Relaxed structures from a DFT study of these cases:
- Al on Zn's site with added H near the interface of amorphous Al2O3 on amorphous InGaZn4O7
- Al on Zn's site near the interface of amorphous Al2O3 on amorphous InGaZn4O7

They can include metastable forms and reference structures, such as a clean host or a free molecule. Learned potentials proposed many of the starting structures, and made any amorphous part.

A periodic cell (Al53Ga11HIn11O155Zn43, charge +2), relaxed in r2SCAN:
274
Lattice="11 0 0 0 11 0 0 0 25.5228" pbc="T T T"
O 2.186 0.312 0.023
Zn 3.58 4.388 0.042
Al 3.626 1.345 0.052
Zn 0.563 1.331 0.179
O 5.531 3.899 0.166
O 8.563 7.743 0.188
Zn 2.298 6.923 0.309
Al 10.686 4.583 0.35
Zn 10.53 7.9 0.413
Zn 5.102 8.641 0.374
Ga 6.657 0.501 0.508
In 7.55 5.817 0.635
O 7.012 9.729 0.588
O 3.218 8.82 0.78
Zn 8.622 2.327 1.401
O 2.998 5.597 1.447
O 6.024 7.198 1.446
O 3.968 1.867 1.715
O 10.43 1.579 1.827
O 6.88 1.374 2.119
O 7.765 4.012 2.056
O 0.869 7.611 2.108
In 7.75 8.457 2.127
O 10.849 4.481 2.151
In 5.713 3.202 2.251
Zn 4.46 6.532 2.378
Zn 1.355 5.716 2.566
O 8.736 6.641 2.641
Zn 2.365 8.886 2.587
Zn 10.68 10.91 2.747
O 9.539 9.376 2.986
O 1.673 10.685 3.023
Ga 3.065 0.962 3.053
Zn 0.34 2.786 3.168
O 4.868 4.878 3.308
Zn 10.463 7.665 3.494
In 8.955 4.816 3.632
O 3.798 7.92 3.633
O 6.96 9.595 3.672
Zn 6.301 0.642 3.845
O 2.161 2.418 3.841
O 4.388 10.985 3.881
O 5.496 2.528 4.371
Zn 5.273 8.967 4.423
O 1.939 5.47 4.457
In 3.438 3.857 4.643
Ga 8.66 10.025 4.619
O 10.206 3.382 4.723
O 10.293 0.186 4.791
Zn 5.778 5.715 4.79
O 0.943 8.421 4.863
Zn 1.082 10.385 5.007
O 9.954 6.351 5.105
Zn 2.602 7.299 5.06
O 7.687 0.477 5.338
O 7.588 4.997 5.293
O 6.363 7.351 5.546
Zn 4.253 0.429 5.766
In 0.372 4.845 5.768
Zn 9.434 1.599 5.904
Ga 8.146 6.861 5.906
O 8.886 8.683 5.899
O 4.644 4.684 6.093
O 2.371 0.186 6.223
In 6.441 3.221 6.157
O 5.13 9.707 6.25
In 10.775 7.992 6.563
O 1.793 3.581 6.69
O 3.231 7.712 6.857
Zn 6.692 10.788 6.857
O 5.381 1.435 7.04
Zn 1.481 1.657 7.009
Zn 5.254 7.995 7.125
O 8.197 2.481 7.16
Zn 2.687 9.566 7.432
O 0.543 6.191 7.478
O 10.682 1.461 7.633
O 8.671 6.827 7.783
O 0.737 9.325 7.765
Zn 4.663 5.121 7.981
O 6.198 3.984 8.207
Zn 2.287 6.828 8.276
Zn 4.173 1.304 8.534
Ga 1.938 3.866 8.537
O 6.941 9.829 8.511
Zn 9.682 2.857 8.566
O 5.689 6.767 8.56
Zn 7.306 5.528 8.704
Zn 0.021 10.847 8.68
Zn 6.968 2.283 8.755
O 2.508 2.148 8.917
O 3.717 10.375 8.885
Zn 10.233 5.737 8.969
O 3.105 5.15 9.123
In 8.369 8.474 9.104
O 0.361 4.05 9.441
O 8.768 4.461 9.397
Zn 5.508 10.266 9.682
O 9.489 10.101 9.793
O 5.658 1.353 9.933
O 2.418 7.722 9.941
O 8.505 2.001 10.103
O 1.128 0.014 10.313
O 10.37 7.078 10.441
Zn 5.627 7.29 10.417
O 7.657 7.19 10.612
In 2.84 9.644 10.715
Ga 8.471 0.322 10.806
In 2.124 1.737 11.011
Ga 8.371 3.68 11.127
Ga 1.091 7.274 11.103
Zn 3.462 5.139 11.205
O 4.941 8.975 11.169
O 6.552 3.91 11.342
Ga 5.375 2.463 11.383
Zn 0.344 4.431 11.407
Zn 10.8 10.047 11.442
O 3.684 3.208 11.485
H 6.29 9.83 11.541
O 7.148 10.337 11.63
O 3.48 0.329 11.815
Al 8.99 6.905 11.768
O 9.518 5.068 11.861
O 4.935 6.207 11.915
O 1.691 5.756 12.048
O 1.194 8.85 12.047
O 0.596 2.655 12.107
O 9.568 0.287 12.311
O 9.451 8.453 12.617
Zn 6.419 5.309 12.771
O 8.443 2.672 12.854
Zn 4.77 7.877 12.998
O 5.624 1.641 13.13
Ga 10.133 1.938 13.134
Zn 8.123 9.697 13.228
Al 4.111 0.535 13.426
O 8.035 6.327 13.461
Zn 0.079 8.535 13.704
O 3.013 7.54 13.838
Zn 9.64 5.251 13.867
Al 2.023 6.061 14.025
Ga 7.104 2.441 14.117
Zn 4.309 3.252 14.079
O 6.338 8.337 14.107
Zn 1.54 2.689 14.158
O 2.724 4.414 14.206
O 0.221 6.627 14.208
O 0.232 1.18 14.329
O 3.163 1.667 14.266
O 6.206 4.104 14.319
O 4.244 9.979 14.318
O 10.483 3.674 14.401
O 7.255 10.648 14.632
O 1.254 9.604 14.831
Al 7.575 7.332 14.932
Al 2.88 8.909 14.945
Al 5.816 9.763 15.252
Al 0.384 10.988 15.54
O 7.811 1.916 15.748
O 9.075 7.848 15.757
O 9.723 10.425 15.937
Al 8.151 0.216 16.01
O 4.349 5.692 15.987
O 1.829 6.005 15.96
Al 0.197 6.703 16.048
O 4.602 3.238 16.127
Al 10.746 3.755 16.125
Al 2.964 4.436 16.137
Al 5.904 4.787 16.058
O 1.486 3.253 16.239
O 6.85 6.37 16.181
O 5.344 0.162 16.536
O 10.091 5.413 16.549
O 3.198 8.403 16.586
O 6.42 8.912 16.697
O 0.913 0.547 17.032
O 7.393 4.157 16.981
Al 9.733 8.959 16.953
Al 4.844 1.783 17.103
O 0.335 8.182 17.056
O 9.84 2.848 17.253
Al 3.531 6.49 17.407
Al 1.624 2 17.528
Al 8.549 5.365 17.538
Al 7.951 2.536 17.552
O 7.744 0.059 17.736
Al 6.435 7.47 17.792
Al 1.929 8.648 17.837
O 3.291 1.537 17.928
O 3.07 4.723 17.914
Al 6.092 10.257 17.982
O 6.161 2.344 18.2
O 5.051 6.534 18.411
O 7.802 6.616 18.544
O 2.436 7.189 18.621
O 9.474 9.435 18.65
O 2.223 10.046 18.825
O 1.093 2.944 18.914
O 8.775 1.92 19.127
Al 10.2 3.075 19.119
O 9.184 4.586 19.084
O 5.966 8.82 19.064
Al 3.336 0.349 19.25
O 5.098 0.142 19.319
Al 8.951 0.154 19.258
Al 2.515 4.187 19.479
Al 5.745 3.101 19.723
O 6.468 4.696 20.047
O 3.943 3.107 20.097
O 1.141 5.292 20.067
Al 5.202 5.933 20.074
O 0.731 8.412 20.121
Al 10.001 8.51 20.053
Al 8.193 5.626 20.152
O 10.678 0.258 20.256
Al 2.027 6.959 20.332
Al 1.188 10.145 20.416
O 9.336 6.999 20.462
O 3.577 5.583 20.629
Al 5.037 8.65 20.569
O 7.756 10.797 20.558
O 2.451 0.427 20.787
Al 6.109 0.349 20.867
O 10.542 3.032 20.951
O 3.304 8.344 20.972
O 5.907 2.073 21.15
O 5.859 7.164 21.181
Al 0.581 4.366 21.429
O 9.53 9.189 21.644
Al 10.749 1.429 21.676
O 5.295 9.99 21.662
Al 4.253 2.634 21.846
O 8.382 5.546 22.024
O 2.196 3.762 22.055
O 1.833 6.639 22.139
Al 9.033 7.298 22.189
Al 8.405 10.478 22.232
O 0.959 10.065 22.354
O 9.238 1.122 22.524
Al 3.293 5.341 22.508
Al 2.357 0.318 22.58
Al 2.971 8.079 22.745
O 3.964 1.151 22.778
O 4.717 4.087 22.811
O 6.839 0.323 23
O 1.071 1.611 22.95
O 10.799 4.814 22.973
O 7.637 7.938 23.008
Al 5.976 7.226 23.077
O 4.211 6.84 23.158
Al 8.966 4.577 23.339
O 10.434 7.494 23.288
O 7.561 3.38 23.398
Al 10.62 9.314 23.371
Al 5.074 10.572 23.39
Al 7.905 1.66 23.549
O 3.26 9.851 23.498
Al 0.816 6.356 23.655
Al 1.652 3.264 23.781
O 8.969 9.944 23.902
Al 6.046 4.217 23.987
O 2.294 5.1 24.101
O 5.764 8.871 24.098
O 6.531 5.883 24.203
O 1.934 7.872 24.223
Al 7.706 8.885 24.558
O 3.025 2.734 24.773
Al 2.126 9.569 25.017
O 5.055 0.412 25.096
O 0.402 3.165 25.116
O 9.078 4.737 25.128
O 0.301 9.548 25.093
O 8.028 1.478 25.278
O 0.357 6.147 25.438

A periodic cell (Al53Ga11HIn11O155Zn43, charge +2), relaxed in r2SCAN:
274
Lattice="11 0 0 0 11 0 0 0 25.5228" pbc="T T T"
O 2.184 0.322 0.029
Al 3.623 1.359 0.04
Zn 3.571 4.391 0.045
Zn 0.559 1.34 0.191
O 5.524 3.909 0.166
O 8.56 7.758 0.192
Zn 2.3 6.928 0.308
Al 10.684 4.593 0.353
Zn 10.528 7.91 0.425
Zn 5.095 8.654 0.381
Ga 6.653 0.515 0.503
In 7.55 5.832 0.639
O 7.006 9.742 0.596
O 3.208 8.825 0.785
Zn 8.621 2.344 1.396
O 6.023 7.212 1.445
O 2.997 5.603 1.452
O 3.961 1.904 1.697
O 10.425 1.592 1.835
O 6.877 1.392 2.113
O 7.764 4.024 2.062
O 0.856 7.627 2.111
In 7.745 8.47 2.138
O 10.848 4.498 2.152
In 5.711 3.221 2.257
Zn 4.463 6.539 2.378
Zn 1.35 5.737 2.572
O 8.735 6.655 2.636
Zn 2.358 8.892 2.602
Zn 10.679 10.928 2.769
Ga 3.056 0.983 3.022
O 9.533 9.393 3.002
O 1.67 10.702 3.024
Zn 0.337 2.809 3.172
O 4.897 4.905 3.328
Zn 10.47 7.686 3.515
In 8.952 4.84 3.64
O 3.796 7.921 3.634
O 6.953 9.585 3.701
Zn 6.318 0.627 3.819
O 2.165 2.44 3.827
O 4.394 10.999 3.818
O 5.468 2.522 4.383
Zn 5.238 8.992 4.439
O 1.942 5.495 4.46
In 3.437 3.887 4.632
Ga 8.671 10.033 4.641
O 10.211 3.41 4.727
O 10.307 0.198 4.809
Zn 5.767 5.79 4.831
O 0.981 8.444 4.863
Zn 1.116 10.411 5.026
O 9.963 6.378 5.109
Zn 2.64 7.309 5.102
O 7.68 0.478 5.342
O 7.581 5.036 5.289
O 6.389 7.405 5.62
Zn 4.274 0.575 5.672
In 0.377 4.878 5.777
Zn 9.44 1.617 5.904
Ga 8.174 6.891 5.935
O 8.937 8.706 5.925
In 6.443 3.261 6.144
O 4.636 4.714 6.086
O 2.421 0.248 6.208
O 4.982 9.763 6.23
In 10.834 8.049 6.585
O 1.795 3.607 6.691
Zn 6.617 10.797 6.819
O 3.307 7.683 6.887
O 5.39 1.462 7.035
Zn 1.483 1.681 6.992
O 8.212 2.523 7.138
Zn 5.377 8.117 7.24
Zn 2.898 9.608 7.362
O 0.555 6.232 7.488
O 10.693 1.467 7.62
O 0.896 9.358 7.743
O 8.674 6.844 7.81
Zn 4.651 5.178 7.965
O 6.197 4.034 8.173
Zn 2.305 6.873 8.297
O 6.779 9.595 8.335
Zn 4.181 1.281 8.53
Ga 1.951 3.869 8.539
Zn 9.712 2.875 8.557
O 5.668 6.77 8.63
Zn 0.06 10.835 8.634
Zn 7 2.368 8.741
Zn 7.307 5.555 8.704
O 2.518 2.143 8.916
Zn 10.226 5.765 8.958
O 3.873 10.332 8.965
O 3.103 5.154 9.139
In 8.32 8.49 9.142
O 0.36 4.058 9.422
O 8.77 4.478 9.386
O 9.484 10.129 9.705
Zn 5.713 10.398 9.771
O 5.673 1.453 9.886
O 2.437 7.701 10.001
O 8.54 2.025 10.08
O 1.125 0.018 10.302
O 10.359 7.085 10.456
Zn 5.627 7.179 10.498
O 7.635 7.162 10.632
In 2.795 9.653 10.681
Ga 8.459 0.339 10.778
In 2.131 1.73 11.013
Ga 8.382 3.679 11.107
Ga 1.075 7.274 11.135
Zn 3.413 5.11 11.205
O 6.564 3.908 11.329
O 7.038 10.293 11.266
Ga 5.375 2.478 11.382
Zn 0.322 4.415 11.386
O 4.788 8.769 11.407
Zn 10.758 10.047 11.401
O 3.674 3.191 11.508
H 5.476 9.395 11.707
O 3.51 0.3 11.789
Al 8.98 6.898 11.773
O 9.506 5.064 11.86
O 4.915 6.095 11.972
O 0.58 2.639 12.086
O 1.653 5.739 12.059
O 1.136 8.864 12.05
O 9.544 0.287 12.275
O 9.338 8.481 12.597
Zn 6.46 5.254 12.784
O 8.435 2.68 12.856
Zn 7.83 9.658 12.998
O 5.617 1.62 13.11
Ga 10.116 1.913 13.105
Zn 4.707 7.606 13.206
Al 4.093 0.525 13.418
O 8.024 6.31 13.476
Zn 10.963 8.573 13.691
Zn 9.617 5.222 13.864
O 2.917 7.511 13.87
Al 1.925 6.033 14.033
Ga 7.086 2.418 14.103
Zn 4.274 3.257 14.069
O 6.308 8.312 14.09
O 3.136 1.667 14.23
Zn 1.505 2.685 14.155
O 2.686 4.409 14.203
O 0.144 6.652 14.178
O 0.201 1.172 14.32
O 6.177 4.075 14.325
O 4.195 9.974 14.328
O 10.503 3.676 14.398
O 7.197 10.628 14.562
O 1.189 9.595 14.825
Al 7.575 7.329 14.937
Al 2.814 8.912 14.941
Al 5.769 9.76 15.245
Al 0.335 10.984 15.535
O 7.787 1.888 15.729
O 9.084 7.814 15.774
O 1.725 5.968 15.935
O 9.679 10.405 15.921
Al 8.099 0.178 15.96
O 4.306 5.699 15.971
Al 0.105 6.723 16.024
O 4.568 3.24 16.127
Al 10.738 3.761 16.127
Al 2.913 4.443 16.129
Al 5.869 4.777 16.056
O 1.469 3.232 16.242
O 6.805 6.37 16.163
O 5.324 0.157 16.529
O 10.047 5.401 16.542
O 3.161 8.393 16.575
O 6.423 8.912 16.675
O 0.871 0.535 17.029
O 7.366 4.144 16.973
Al 9.712 8.961 16.962
Al 4.818 1.782 17.096
O 0.308 8.179 17.065
O 9.817 2.851 17.246
Al 3.523 6.49 17.416
Al 1.597 1.981 17.529
Al 7.932 2.509 17.53
Al 8.532 5.335 17.547
O 7.725 0.061 17.711
Al 6.424 7.462 17.777
Al 1.901 8.64 17.838
O 3.268 1.523 17.922
O 3.041 4.734 17.904
Al 6.081 10.258 17.975
O 6.139 2.334 18.191
O 5.045 6.52 18.403
O 7.788 6.606 18.528
O 2.429 7.192 18.624
O 9.45 9.439 18.652
O 2.204 10.043 18.819
O 1.074 2.94 18.909
O 5.946 8.813 19.043
O 8.754 1.916 19.118
Al 10.179 3.07 19.116
O 9.169 4.582 19.094
Al 8.934 0.154 19.249
Al 3.323 0.339 19.246
O 5.085 0.135 19.316
Al 2.495 4.186 19.469
Al 5.732 3.102 19.713
O 6.457 4.696 20.045
O 3.929 3.115 20.086
O 1.13 5.292 20.067
Al 5.192 5.934 20.074
O 0.717 8.412 20.116
Al 9.987 8.515 20.053
Al 8.179 5.628 20.154
O 10.665 0.259 20.25
Al 2.019 6.96 20.333
Al 1.175 10.145 20.414
O 9.309 7.01 20.457
O 3.567 5.591 20.627
Al 5.027 8.654 20.562
O 7.741 10.797 20.551
O 2.44 0.426 20.782
Al 6.097 0.354 20.866
O 10.53 3.032 20.948
O 3.295 8.351 20.969
O 5.892 2.077 21.141
O 5.853 7.17 21.175
Al 0.57 4.364 21.427
O 9.521 9.194 21.644
Al 10.739 1.428 21.672
O 5.289 9.989 21.66
Al 4.239 2.644 21.84
O 8.377 5.551 22.026
O 2.19 3.766 22.053
O 1.825 6.646 22.139
Al 9.022 7.305 22.189
Al 8.394 10.482 22.228
O 0.949 10.068 22.35
O 9.226 1.126 22.517
Al 3.286 5.349 22.507
Al 2.347 0.323 22.575
Al 2.962 8.088 22.744
O 3.955 1.157 22.769
O 4.711 4.096 22.806
O 1.061 1.616 22.945
O 6.829 0.331 22.993
O 10.794 4.813 22.974
O 7.628 7.947 23.008
Al 5.968 7.235 23.077
O 4.205 6.85 23.154
Al 8.96 4.583 23.342
O 10.426 7.499 23.284
O 7.553 3.387 23.398
Al 10.612 9.319 23.373
Al 5.066 10.577 23.388
Al 7.897 1.667 23.544
O 3.251 9.86 23.498
Al 0.809 6.364 23.656
Al 1.64 3.272 23.778
O 8.959 9.952 23.9
Al 6.038 4.227 23.987
O 2.287 5.109 24.1
O 5.757 8.882 24.103
O 6.525 5.893 24.204
O 1.928 7.88 24.223
Al 7.699 8.894 24.562
O 3.021 2.744 24.756
Al 2.12 9.577 25.021
O 5.051 0.423 25.091
O 0.399 3.172 25.12
O 9.075 4.744 25.131
O 0.295 9.557 25.091
O 8.026 1.487 25.274
O 0.354 6.158 25.439

A periodic cell (Al53Ga11HIn11O155Zn43, charge +2), relaxed in r2SCAN:
274
Lattice="11 0 0 0 11 0 0 0 25.5228" pbc="T T T"
O 2.206 0.315 0.03
Al 3.644 1.352 0.038
Zn 3.595 4.376 0.048
Zn 0.578 1.329 0.196
O 5.545 3.897 0.165
O 8.583 7.756 0.199
Al 10.707 4.587 0.343
Zn 2.343 6.904 0.273
Zn 10.553 7.904 0.416
Zn 5.113 8.65 0.374
Ga 6.672 0.508 0.509
In 7.573 5.83 0.637
O 7.027 9.736 0.599
O 3.225 8.814 0.778
Zn 8.635 2.339 1.399
O 3.011 5.596 1.449
O 6.038 7.207 1.442
O 3.973 1.897 1.697
O 10.435 1.579 1.836
O 6.897 1.376 2.123
O 7.774 4.018 2.057
O 10.86 4.492 2.14
O 0.849 7.625 2.106
In 7.749 8.466 2.146
In 5.728 3.209 2.259
Zn 4.478 6.535 2.374
Zn 1.355 5.739 2.553
O 8.739 6.643 2.64
Zn 2.352 8.888 2.581
Zn 10.651 10.921 2.785
Ga 3.054 0.973 3.013
O 9.519 9.377 3.044
O 1.66 10.698 3.011
Zn 0.338 2.812 3.165
O 4.903 4.897 3.325
Zn 10.463 7.668 3.503
In 8.939 4.831 3.648
O 3.79 7.916 3.618
O 6.947 9.573 3.716
O 4.391 -0.001 3.823
Zn 6.323 0.628 3.842
O 2.165 2.432 3.819
O 5.503 2.512 4.374
Zn 5.218 8.998 4.43
O 1.929 5.488 4.451
In 3.432 3.883 4.609
O 10.205 3.415 4.714
Ga 8.645 10.009 4.686
O 10.283 0.18 4.827
Zn 5.769 5.773 4.837
O 0.975 8.44 4.845
Zn 1.109 10.409 5.003
O 9.94 6.393 5.133
Zn 2.637 7.302 5.08
O 7.579 5.018 5.307
O 7.65 0.441 5.405
O 6.384 7.388 5.634
Zn 4.249 0.561 5.681
In 0.363 4.867 5.77
Zn 9.423 1.572 5.951
Ga 8.158 6.865 5.971
O 8.906 8.71 6.017
O 4.635 4.678 6.07
O 2.394 0.229 6.195
In 6.442 3.232 6.158
O 4.938 9.738 6.223
In 10.839 8.051 6.562
O 1.78 3.607 6.695
O 3.28 7.645 6.873
Zn 6.549 10.779 6.881
O 5.361 1.454 7.038
Zn 1.493 1.678 6.986
O 8.212 2.519 7.168
Zn 5.352 8.096 7.237
Zn 2.894 9.587 7.363
O 0.492 6.215 7.487
O 10.7 1.464 7.622
O 0.906 9.3 7.772
Zn 4.597 5.087 7.945
O 8.586 6.82 7.865
O 6.161 3.981 8.195
Zn 2.237 6.816 8.238
O 6.647 9.57 8.393
Ga 1.925 3.835 8.55
Zn 4.21 1.206 8.584
Zn 9.7 2.882 8.57
O 5.575 6.719 8.634
Zn 0.106 10.829 8.613
Zn 6.979 2.316 8.765
Zn 7.198 5.536 8.773
O 2.531 2.124 8.912
O 3.825 10.313 8.947
Zn 10.177 5.762 8.963
In 8.307 8.578 9.011
O 3.073 5.124 9.145
O 0.319 4.033 9.413
O 8.713 4.522 9.428
O 9.522 10.127 9.646
O 5.7 1.362 9.935
O 2.546 7.631 9.958
O 8.557 2.044 10.08
Zn 5.649 10.216 10.068
Zn 4.641 7.229 10.204
O 1.121 0.003 10.302
O 10.432 7.053 10.476
O 7.738 7.262 10.69
In 2.8 9.679 10.702
Ga 8.535 0.351 10.765
In 2.126 1.716 11
Ga 8.38 3.684 11.133
Ga 1.165 7.23 11.115
H 6.996 7.724 11.112
O 4.729 8.847 11.243
Zn 3.436 5.004 11.331
O 7.21 10.234 11.264
Ga 5.407 2.435 11.393
O 6.561 3.9 11.354
Zn 0.332 4.412 11.379
Zn 10.761 9.981 11.383
O 3.701 3.131 11.521
O 3.489 0.338 11.825
Al 9.121 6.905 11.836
O 9.539 5.064 11.877
O 4.888 6.158 11.901
O 1.196 8.827 12.004
O 0.638 2.664 12.11
O 1.693 5.71 12.062
O 9.651 0.322 12.236
O 9.432 8.511 12.609
Zn 6.408 5.319 12.748
O 8.475 2.676 12.855
Zn 4.755 7.862 12.985
Zn 7.842 9.651 13.008
O 5.654 1.614 13.132
Ga 10.168 1.922 13.109
Al 4.124 0.521 13.432
O 8.063 6.333 13.453
Zn 0.06 8.581 13.691
O 3 7.517 13.84
Zn 9.619 5.203 13.889
Al 2 6.046 14.033
Ga 7.125 2.439 14.104
Zn 4.33 3.237 14.095
O 6.382 8.343 14.052
Zn 1.572 2.672 14.157
O 2.742 4.405 14.196
O 0.195 6.65 14.162
O 0.255 1.179 14.327
O 3.198 1.649 14.305
O 6.22 4.106 14.305
O 4.254 9.959 14.321
O 10.521 3.668 14.402
O 7.256 10.649 14.572
O 1.268 9.602 14.818
Al 7.609 7.343 14.926
Al 2.886 8.889 14.939
Al 5.831 9.771 15.234
Al 0.397 10.983 15.534
O 7.83 1.905 15.731
O 9.123 7.812 15.769
O 1.773 5.978 15.924
O 9.736 10.409 15.918
Al 8.163 0.197 15.96
Al 5.909 4.79 16.046
O 4.343 5.699 15.981
Al 0.147 6.726 16.006
O 4.628 3.249 16.133
Al 10.78 3.759 16.124
Al 2.959 4.448 16.13
O 1.512 3.24 16.238
O 6.839 6.381 16.15
O 5.365 0.158 16.524
O 10.092 5.403 16.533
O 3.209 8.381 16.58
O 6.459 8.909 16.664
O 0.916 0.539 17.032
O 7.406 4.157 16.968
O 0.351 8.182 17.049
Al 9.752 8.962 16.954
Al 4.861 1.781 17.092
O 9.858 2.856 17.247
Al 3.562 6.494 17.416
Al 1.641 1.987 17.525
Al 7.968 2.522 17.529
Al 8.578 5.341 17.542
O 7.769 0.057 17.704
Al 6.46 7.462 17.769
Al 1.94 8.637 17.83
O 3.311 1.527 17.919
O 3.074 4.734 17.906
Al 6.121 10.256 17.964
O 6.181 2.335 18.191
O 5.081 6.526 18.406
O 7.825 6.606 18.521
O 2.458 7.189 18.622
O 9.488 9.436 18.647
O 2.24 10.038 18.814
O 1.113 2.939 18.908
O 5.986 8.814 19.038
O 8.791 1.917 19.113
Al 10.217 3.069 19.112
O 9.207 4.583 19.09
Al 8.968 0.154 19.243
Al 3.358 0.337 19.238
O 5.121 0.133 19.308
Al 2.528 4.186 19.469
Al 5.765 3.102 19.711
O 6.49 4.696 20.042
O 3.963 3.114 20.086
O 1.159 5.29 20.064
Al 8.209 5.627 20.147
Al 5.223 5.933 20.074
O 0.746 8.41 20.116
Al 10.016 8.514 20.052
O 10.696 0.256 20.248
Al 2.047 6.957 20.329
Al 1.207 10.142 20.407
O 9.337 7.01 20.456
O 7.774 10.798 20.547
O 3.597 5.588 20.626
Al 5.061 8.652 20.554
O 2.474 0.422 20.775
Al 6.128 0.351 20.856
O 10.561 3.028 20.945
O 3.327 8.347 20.965
O 5.925 2.074 21.138
O 5.882 7.169 21.175
Al 0.599 4.361 21.424
O 9.547 9.193 21.643
Al 10.767 1.425 21.669
O 5.32 9.988 21.654
Al 4.274 2.639 21.837
O 8.402 5.548 22.021
O 2.216 3.766 22.052
O 1.852 6.641 22.135
Al 9.046 7.301 22.186
Al 8.421 10.482 22.226
O 0.978 10.065 22.345
O 9.255 1.124 22.519
Al 3.313 5.344 22.505
Al 2.377 0.32 22.568
Al 2.99 8.086 22.736
O 3.986 1.153 22.766
O 4.739 4.091 22.805
O 1.091 1.611 22.939
O 6.857 0.328 22.993
O 10.819 4.81 22.97
O 7.655 7.938 23.014
Al 5.994 7.232 23.077
O 4.23 6.847 23.154
Al 8.983 4.579 23.336
O 10.45 7.496 23.28
O 7.578 3.382 23.397
Al 10.637 9.317 23.366
Al 5.094 10.576 23.383
Al 7.923 1.662 23.547
O 3.279 9.857 23.494
Al 0.831 6.361 23.647
Al 1.665 3.263 23.773
O 8.983 9.949 23.899
Al 6.063 4.22 23.988
O 2.316 5.106 24.1
O 5.784 8.879 24.1
O 6.547 5.887 24.206
O 1.95 7.879 24.212
Al 7.726 8.89 24.564
O 3.044 2.735 24.752
Al 2.142 9.572 25.014
O 5.074 0.417 25.091
O 0.421 3.161 25.116
O 9.097 4.743 25.125
O 0.318 9.554 25.085
O 8.043 1.483 25.277
O 0.381 6.151 25.431
